Relaxed structures: CuPd(110) on SrHfO3(001) (orthorhombic perovskite structure)

The metal film is strained to fit the substrate, and the learned potential PET-MAD placed it. DFT then relaxed the substrate's upper half and the film's two nearest planes, with the rest of the film rigid.

The substrate's slab alone (8 Hf, 24 O and 8 Sr atoms), relaxed in r2SCAN+rVV10:
40
Lattice="5.781 0 0 0 8.1393 0 0 0 29.9429" pbc="T T F"
O 3.882 4.115 5.5
O 3.882 8.093 5.5
O 0.201 2.034 6.038
Sr 2.749 2.035 6.189
Sr 2.731 6.104 6.349
Hf 5.54 0.048 6.476
Hf 5.539 4.021 6.476
O 0.145 6.104 6.472
O 1.655 0.17 7.608
O 1.655 3.899 7.608
O 4.643 0.25 8.194
O 4.643 3.819 8.194
O 3.046 6.104 8.876
Sr 0.161 2.034 9.342
Hf 2.835 4.086 9.261
Sr 5.63 6.104 9.323
Hf 2.835 8.123 9.261
O 2.79 2.035 9.632
O 1.257 4.371 10.546
O 1.257 7.838 10.546
O 4.138 4.354 10.942
O 4.138 7.855 10.942
O 5.692 2.035 11.835
Sr 3.054 2.035 12.122
Sr 2.739 6.104 12.148
Hf 5.729 4.083 12.213
Hf 5.729 8.126 12.213
O 0.154 6.104 12.589
O 1.761 0.246 13.274
O 1.761 3.824 13.274
O 4.559 0.173 13.871
O 4.559 3.896 13.871
Hf 2.656 0.048 14.992
Hf 2.656 4.021 14.992
O 3.042 6.104 14.992
Sr 5.629 6.104 15.121
Sr 5.644 2.035 15.298
O 3.095 2.035 15.433
O 1.001 4.117 15.972
O 1.001 8.092 15.972

The strained film alone (16 Cu and 16 Pd atoms), relaxed in r2SCAN+rVV10:
32
Lattice="5.781 0 0 0 8.1393 0 0 0 29.9429" pbc="T T F"
Cu 1.681 0.134 18.066
Cu 4.572 0.134 18.066
Pd 0.236 2.169 18.08
Pd 3.126 2.169 18.08
Cu 1.681 4.203 18.066
Cu 4.572 4.203 18.066
Pd 0.236 6.238 18.08
Pd 3.126 6.238 18.08
Pd 0.236 0.135 20.204
Pd 3.127 0.135 20.204
Cu 1.681 2.169 20.197
Cu 4.572 2.169 20.197
Pd 0.236 4.204 20.204
Pd 3.127 4.204 20.204
Cu 1.681 6.239 20.197
Cu 4.572 6.239 20.197
Cu 1.682 0.135 22.351
Cu 4.573 0.135 22.351
Pd 0.237 2.169 22.351
Pd 3.127 2.169 22.351
Cu 1.682 4.204 22.351
Cu 4.573 4.204 22.351
Pd 0.237 6.239 22.351
Pd 3.127 6.239 22.351
Pd 0.237 0.135 24.448
Pd 3.127 0.135 24.448
Cu 1.682 2.169 24.448
Cu 4.573 2.169 24.448
Pd 0.237 4.204 24.448
Pd 3.127 4.204 24.448
Cu 1.682 6.239 24.448
Cu 4.573 6.239 24.448
